Relaxed structures from a DFT study of the asymmetric 48.6° grain boundary (2 -5 0)/(-14 -1 8) (Σ87) in L12 Al3Sc

They can include metastable forms and reference structures, such as a clean host or a free molecule. Learned potentials proposed many of the starting structures, and made any amorphous part.

A form of the boundary (369 Al and 123 Sc atoms), relaxed in r2SCAN:
492
Lattice="12.2598 0 -0.002 0 22.0071 0.0019 2.8736 -8.3221 32.1341" pbc="T T T"
Al 0 0 0
Al 8.188 -0.002 0.026
Sc 2.023 10.997 0.003
Sc 6.13 11.004 0
Sc 10.237 11.01 -0.003
Al 12.28 6.444 0.297
Al 4.096 6.457 0.326
Al 8.207 6.46 0.301
Al 6.114 17.451 0.421
Al 10.211 17.464 0.432
Al 2.015 17.462 0.466
Sc 2.043 1.886 0.735
Sc 6.153 1.884 0.715
Sc 10.234 1.889 0.748
Al 4.043 12.897 0.828
Al 8.17 12.905 0.808
Al 12.251 12.908 0.811
Al 2.05 8.342 1.087
Al 10.235 8.344 1.058
Al 6.148 8.36 1.097
Al 4.05 19.368 1.185
Al 8.183 19.373 1.168
Al 12.262 19.371 1.194
Al 8.203 3.797 1.43
Al 4.096 3.781 1.472
Al 12.275 3.768 1.496
Sc 2.012 14.804 1.62
Sc 6.087 14.795 1.571
Sc 10.205 14.813 1.587
Al 8.175 10.234 1.841
Al 4.063 10.226 1.878
Al 12.279 10.254 1.893
Al 6.133 21.265 1.918
Al 10.243 21.26 1.939
Al 2.042 21.251 1.951
Sc 2.055 5.687 2.221
Sc 6.131 5.707 2.2
Sc 10.263 5.686 2.18
Al 8.152 16.703 2.285
Al 4.049 16.696 2.367
Al 12.259 16.67 2.446
Al 4.107 1.122 2.645
Al 6.07 12.146 2.645
Al 8.208 1.146 2.71
Al 12.292 1.127 2.697
Al 10.259 12.177 2.717
Al 1.985 12.15 2.781
Al 8.191 7.596 2.935
Al 4.079 7.606 2.971
Al 12.296 7.578 2.987
Sc 6.102 18.603 2.985
Sc 2.029 18.6 3.141
Sc 10.24 18.613 3.087
Al 6.165 3.02 3.289
Al 2.049 3.027 3.397
Al 10.263 3.018 3.427
Al 3.998 14.053 3.517
Al 8.122 14.069 3.487
Al 12.249 13.981 3.563
Sc 10.287 9.49 3.701
Sc 2.003 9.46 3.781
Sc 6.11 9.539 3.789
Al 8.156 20.505 3.842
Al 4.097 20.473 3.868
Al 12.294 20.51 3.898
Al 8.221 4.918 4.003
Al 12.303 4.913 4.128
Al 4.094 4.986 4.096
Al 6.043 15.975 4.248
Al 8.19 11.447 4.32
Al 10.165 15.932 4.269
Al 4.002 11.375 4.441
Al 2.093 15.929 4.412
Sc 2.147 0.391 4.645
Sc 6.16 0.429 4.607
Sc 10.239 0.374 4.669
Al 12.258 11.379 4.738
Al 10.252 6.838 4.783
Al 6.071 6.906 4.841
Al 8.134 17.794 4.82
Al 2.045 6.853 4.964
Al 4.093 17.873 5.077
Al 12.259 17.9 5.11
Al 4.151 2.336 5.152
Sc 5.951 13.207 5.301
Al 12.296 2.297 5.402
Al 8.244 8.72 5.459
Sc 10.032 13.285 5.568
Al 6.142 19.691 5.611
Al 3.995 8.61 5.708
Sc 6.163 4.189 5.778
Al 12.352 8.742 5.839
Sc 2.155 13.223 5.764
Al 10.063 19.659 5.786
Al 12.222 15.225 5.927
Sc 2.22 4.173 6.036
Sc 10.214 4.247 6.017
Al 2.182 19.666 6.041
Al 7.949 15.378 6.074
Al 8.249 1.875 6.21
Al 8.094 6.201 6.404
Al 10.141 10.485 6.353
Al 4.387 15.528 6.48
Al 12.567 -0.315 6.573
Al 7.198 10.905 6.62
Al 4.274 -0.59 6.702
Al 12.242 6.143 6.684
Al 4.388 6.132 6.957
Sc 10.204 16.992 6.982
Al 4.354 10.854 7.071
Al 5.74 1.655 7.223
Sc 1.814 16.967 7.295
Al 7.662 18.407 7.276
Al 10.14 -0.351 7.435
Sc 10.115 7.819 7.437
Al 11.967 12.293 7.449
Al 2.403 1.391 7.543
Sc 6.287 8.358 7.451
Al 1.627 10.43 7.662
Al 7.109 13.591 7.686
Al 12.129 19.245 7.68
Al 12.516 3.578 7.831
Sc 4.768 18.373 7.849
Sc 7.354 -0.699 7.881
Al 8.052 4.031 7.888
Al 4.264 13.371 8.147
Al 2.09 5.944 8.156
Al 9.1 11.883 8.319
Sc 10.151 2.236 8.445
Al 5.348 3.936 8.486
Al 11.897 14.862 8.473
Al 6.824 16.301 8.557
Sc 3.463 8.434 8.781
Al 9.599 19.344 8.81
Al 11.017 10.007 8.937
Al 10.383 5.145 9.015
Al 8.115 6.707 9.005
Al 12.268 0.475 9.117
Al 1.681 13.029 9.051
Al 4.872 -1.211 9.217
Al 12.814 7.92 9.162
Sc 6.257 11.416 9.177
Al 2.628 3.527 9.303
Sc 9.067 14.554 9.338
Al 4.115 15.974 9.321
Al 7.49 1.846 9.351
Sc 2.064 -1.531 9.481
Al 5.505 6.472 9.601
Al 8.313 9.449 9.652
Sc 11.656 17.433 9.749
Al 6.877 19.023 9.783
Al 3.55 11.049 9.898
Al 9.51 -0.041 10.026
Sc 4.719 1.526 10.044
Al 11.083 12.577 10.082
Al 6.271 14.093 10.23
Al 1.545 15.603 10.257
Al 12.222 3.065 10.355
Al 8.912 17.142 10.411
Sc 7.512 4.49 10.576
Al 2.79 6.111 10.61
Sc 10.298 7.617 10.646
Al 5.626 9.058 10.623
Al 4.089 18.581 10.592
Al 11.657 -1.882 10.672
Sc 13.123 10.615 10.754
Al 6.847 -0.377 10.883
Al 2.02 1.153 10.924
Al 8.338 12.18 10.993
Sc 3.574 13.684 11.082
Al 9.555 2.63 11.196
Al 4.752 4.193 11.233
Al 12.325 5.714 11.256
Al 11.013 15.191 11.282
Sc 6.214 16.718 11.38
Al 1.451 18.269 11.463
Al 7.577 7.194 11.601
Al 2.851 8.762 11.589
Sc 8.925 -2.279 11.679
Al 4.051 -0.741 11.736
Al 10.364 10.27 11.711
Sc 11.595 0.738 11.899
Al 5.574 11.77 11.87
Al 13.092 13.306 11.924
Al 6.794 2.241 12.054
Al 8.296 14.824 12.124
Sc 2.069 3.794 12.174
Al 3.506 16.325 12.247
Al 9.632 5.311 12.283
Sc 4.848 6.846 12.427
Al 12.39 8.346 12.439
Al 10.972 17.855 12.427
Al 6.16 -2.631 12.499
Al 1.411 -1.135 12.594
Sc 7.622 9.878 12.597
Al 2.832 11.411 12.721
Al 8.886 0.373 12.818
Al 4.094 1.894 12.874
Sc 10.355 12.913 12.876
Al 5.566 14.437 13.011
Al 11.619 3.428 13.066
Sc 13.046 15.959 13.115
Al 6.842 4.941 13.223
Al 2.1 6.464 13.28
Al 8.253 17.466 13.281
Sc 3.469 -3.027 13.409
Al 9.643 7.995 13.408
Al 10.964 -1.512 13.545
Al 4.867 9.507 13.49
Al 12.385 11.018 13.612
Sc 6.147 0.005 13.684
Al 1.395 1.506 13.779
Al 7.615 12.538 13.761
Sc 8.887 3.043 13.936
Al 2.83 14.053 13.878
Al 10.324 15.573 14.038
Al 4.123 4.565 14.064
Sc 11.648 6.092 14.167
Al 5.529 17.09 14.163
Al 13.012 -3.39 14.272
Al 6.894 7.614 14.31
Al 8.223 -1.884 14.441
Sc 2.142 9.117 14.388
Al 3.429 -0.373 14.55
Al 9.659 10.64 14.521
Sc 4.876 12.159 14.642
Al 10.939 1.147 14.705
Al 6.157 2.658 14.834
Al 12.383 13.669 14.766
Al 1.4 4.184 14.946
Sc 7.594 15.193 14.92
Al 2.807 16.706 15.041
Al 8.918 5.708 15.06
Sc 10.291 -3.775 15.19
Al 4.157 7.225 15.188
Al 5.494 -2.263 15.309
Al 11.68 8.753 15.278
Al 6.919 10.265 15.407
Sc 12.987 -0.745 15.455
Al 2.152 11.78 15.525
Al 8.211 0.769 15.584
Sc 3.428 2.276 15.691
Al 9.649 13.292 15.668
Al 10.94 3.806 15.845
Al 4.863 14.811 15.796
Al 12.354 16.333 15.931
Sc 6.174 5.32 15.96
Al 7.564 -4.16 16.068
Al 13.694 6.844 16.066
Al 2.779 -2.648 16.203
Sc 8.959 8.365 16.174
Al 10.271 -1.126 16.338
Al 4.193 9.879 16.289
Sc 11.706 11.409 16.443
Al 5.485 0.393 16.466
Al 6.922 12.916 16.55
Al 12.982 1.905 16.609
Al 8.214 3.42 16.727
Sc 2.147 14.43 16.679
Al 9.639 15.948 16.825
Al 3.453 4.932 16.856
Al 10.977 6.46 16.946
Sc 4.843 17.46 16.944
Al 12.327 -3.021 17.093
Al 6.215 7.977 17.074
Sc 7.54 -1.508 17.214
Al 13.733 9.501 17.188
Al 8.976 11.027 17.3
Al 2.75 0.016 17.368
Al 4.194 12.538 17.429
Sc 10.257 1.526 17.492
Al 5.475 3.045 17.613
Al 11.704 14.058 17.584
Sc 12.991 4.568 17.746
Al 6.91 15.569 17.693
Al 8.24 6.071 17.824
Al 2.121 17.075 17.862
Al 9.605 -3.405 17.97
Sc 3.485 7.593 17.967
Al 4.809 -1.888 18.096
Al 11.01 9.12 18.07
Sc 6.246 10.642 18.198
Al 12.304 -0.368 18.256
Al 7.518 1.147 18.373
Al 13.739 12.179 18.355
Al 2.748 2.667 18.522
Sc 8.986 13.68 18.45
Al 10.266 4.178 18.644
Al 4.17 15.197 18.589
Al 5.491 5.69 18.725
Sc 11.665 16.712 18.725
Al 6.88 -3.781 18.853
Al 13.034 7.221 18.854
Al 8.292 8.744 18.911
Sc 2.088 -2.274 19.019
Al 9.567 -0.752 19.123
Al 3.514 10.257 19.068
Sc 4.779 0.772 19.258
Al 11.039 11.791 19.26
Al 6.247 13.312 19.316
Al 12.302 2.274 19.413
Sc 7.511 3.807 19.537
Al 13.723 14.82 19.54
Al 8.973 16.316 19.635
Al 4.162 -4.17 19.707
Al 2.743 5.339 19.695
Sc 10.285 6.839 19.707
Al 11.628 -2.64 19.887
Al 5.501 8.374 19.851
Al 6.837 -1.139 20.01
Sc 13.065 9.891 19.96
Al 8.339 11.444 20.08
Al 2.041 0.379 20.21
Sc 3.539 12.947 20.235
Al 9.559 1.915 20.264
Al 4.77 3.415 20.423
Al 11.082 14.426 20.398
Al 12.283 4.923 20.545
Al 7.556 6.491 20.533
Sc 6.208 15.964 20.455
Al 13.682 -4.584 20.671
Sc 8.919 -3.033 20.754
Al 4.121 -1.506 20.852
Al 2.808 7.971 20.878
Al 10.381 9.492 20.901
Al 5.578 11.055 20.938
Sc 11.559 0.001 21.052
Al 6.795 1.505 21.141
Al 13.113 12.532 21.21
Al 8.286 14.062 21.251
Sc 2.011 3.07 21.38
Al 11.044 -4.896 21.542
Al 9.507 4.627 21.511
Sc 4.836 6.068 21.488
Al 12.344 7.574 21.524
Al 3.477 15.567 21.462
Sc 7.621 9.195 21.558
Al 6.222 -3.457 21.723
Al 2.911 10.62 21.779
Al 13.588 -1.918 21.877
Al 8.862 -0.408 21.904
Al 4.051 1.108 22.052
Sc 10.415 12.158 22.09
Al 5.624 13.726 22.108
Al 11.583 2.636 22.236
Al 8.257 -5.338 22.351
Sc 3.477 -3.748 22.385
Al 6.82 4.236 22.482
Al 9.629 7.213 22.533
Sc 13.069 15.216 22.653
Al 11.018 -2.289 22.813
Sc 6.066 -0.869 22.796
Al 12.506 10.158 22.831
Al 7.643 11.839 22.783
Al 10.261 14.896 22.917
Sc 8.877 2.269 22.957
Al 2.319 5.765 22.972
Al 2.866 13.21 23.017
Al 13.453 0.656 23.083
Al 7.018 6.978 23.129
Al 4.75 8.54 23.118
Al 4.116 3.678 23.197
Al 5.535 -5.659 23.324
Sc 11.671 5.251 23.353
Al 8.309 -2.616 23.577
Al 9.786 9.749 23.648
Al 3.237 -1.177 23.661
Sc 4.982 11.449 23.689
Al 6.034 1.802 23.814
Al 10.87 0.314 23.987
Al 13.043 7.741 23.978
Al 7.081 9.654 24.246
Sc 10.366 -4.688 24.285
Al 2.617 10.107 24.303
Sc 7.779 14.384 24.253
Al 8.025 0.094 24.448
Al 3.004 -5.56 24.454
Al 13.506 3.255 24.472
Al 12.731 12.294 24.591
Al 3.167 1.392 24.685
Sc 8.846 5.327 24.683
Sc 5.018 5.866 24.697
Al 4.994 14.036 24.699
Sc 13.32 -3.282 24.839
Al 7.472 -4.722 24.858
Al 9.393 12.03 24.911
Al 10.78 2.831 25.063
Sc 4.929 -3.307 25.152
Al 10.745 7.553 25.177
Al 10.859 14.275 25.432
Al 7.935 2.78 25.514
Al 2.891 7.542 25.45
Al 2.566 14 25.561
Al 10.746 -1.843 25.654
Al 7.04 7.484 25.73
Al 4.993 3.2 25.781
Al 6.884 11.81 25.924
Al 12.952 -5.981 26.093
Al 7.185 -1.693 26.06
Sc 4.919 9.438 26.117
Sc 12.914 9.512 26.098
Al 2.911 -1.54 26.207
Al 5.071 -5.974 26.348
Al 2.781 4.943 26.295
Sc 12.979 0.462 26.37
Al 11.138 5.075 26.426
Sc 8.97 9.496 26.356
Al 8.991 -6.006 26.523
Sc 5.101 0.4 26.566
Al 6.889 4.965 26.675
Al 2.837 11.388 26.732
Sc 9.182 0.478 26.833
Al 2.874 -4.215 27.024
Al 10.983 11.349 26.982
Al 11.04 -4.188 27.057
Al 13.088 6.832 27.17
Al 7 -4.109 27.314
Al 9.063 6.779 27.293
Al 2.875 2.306 27.396
Al 4.881 6.847 27.351
Sc 4.894 13.311 27.465
Sc 8.974 13.256 27.527
Sc 12.986 13.294 27.489
Al 13.041 -2.244 27.722
Al 11.132 2.31 27.693
Al 6.944 2.238 27.814
Al 9.091 -2.29 27.886
Al 4.968 -2.247 27.865
Al 11.039 8.699 28.038
Al 2.83 8.772 28.006
Al 6.912 8.767 28.131
Al 2.839 -6.825 28.236
Al 6.977 -6.82 28.292
Al 11.036 -6.788 28.266
Sc 9.024 4.146 28.345
Sc 4.847 4.195 28.433
Sc 13.13 4.225 28.353
Al 7.012 -0.384 28.647
Al 11.136 -0.368 28.617
Al 2.884 -0.296 28.571
Al 4.871 10.667 28.707
Al 13.084 10.658 28.737
Al 8.969 10.665 28.845
Sc 4.894 -4.928 29.047
Sc 13.104 -4.915 28.993
Sc 9.031 -4.918 29.149
Al 2.837 6.107 29.147
Al 6.943 6.089 29.199
Al 11.055 6.079 29.163
Al 4.874 1.508 29.417
Al 13.149 1.535 29.353
Al 6.925 12.539 29.424
Al 2.841 12.558 29.437
Al 9.063 1.539 29.489
Al 11.026 12.563 29.489
Al 2.875 -2.985 29.688
Al 6.981 -3.018 29.849
Al 11.085 -3.011 29.767
Sc 9.002 7.978 29.934
Sc 13.079 7.998 29.913
Sc 4.87 7.999 29.954
Al 4.89 -7.575 30.195
Al 9 -7.58 30.216
Al 13.092 -7.566 30.183
Al 2.854 3.431 30.241
Al 6.958 3.451 30.293
Al 11.071 3.459 30.256
Sc 4.928 -1.128 30.547
Sc 13.121 -1.119 30.514
Sc 9.047 -1.11 30.563
Al 2.858 9.917 30.638
Al 6.931 9.888 30.704
Al 11.037 9.904 30.662
Al 2.871 -5.686 30.94
Al 11.083 -5.683 30.949
Al 6.951 -5.689 30.966
Al 8.985 5.325 31.037
Al 13.083 5.343 31.047
Al 4.899 5.341 31.076
Al 2.883 0.777 31.322
Al 6.963 0.78 31.326
Al 11.09 0.788 31.306
Sc 4.899 11.796 31.386
Sc 8.981 11.801 31.419
Sc 13.09 11.799 31.399
Al 4.922 -3.779 31.702
Al 9.019 -3.766 31.713
Al 13.118 -3.777 31.668
Al 2.853 7.241 31.837
Al 6.926 7.225 31.833
Al 11.037 7.228 31.808
Al 6.946 13.687 32.108
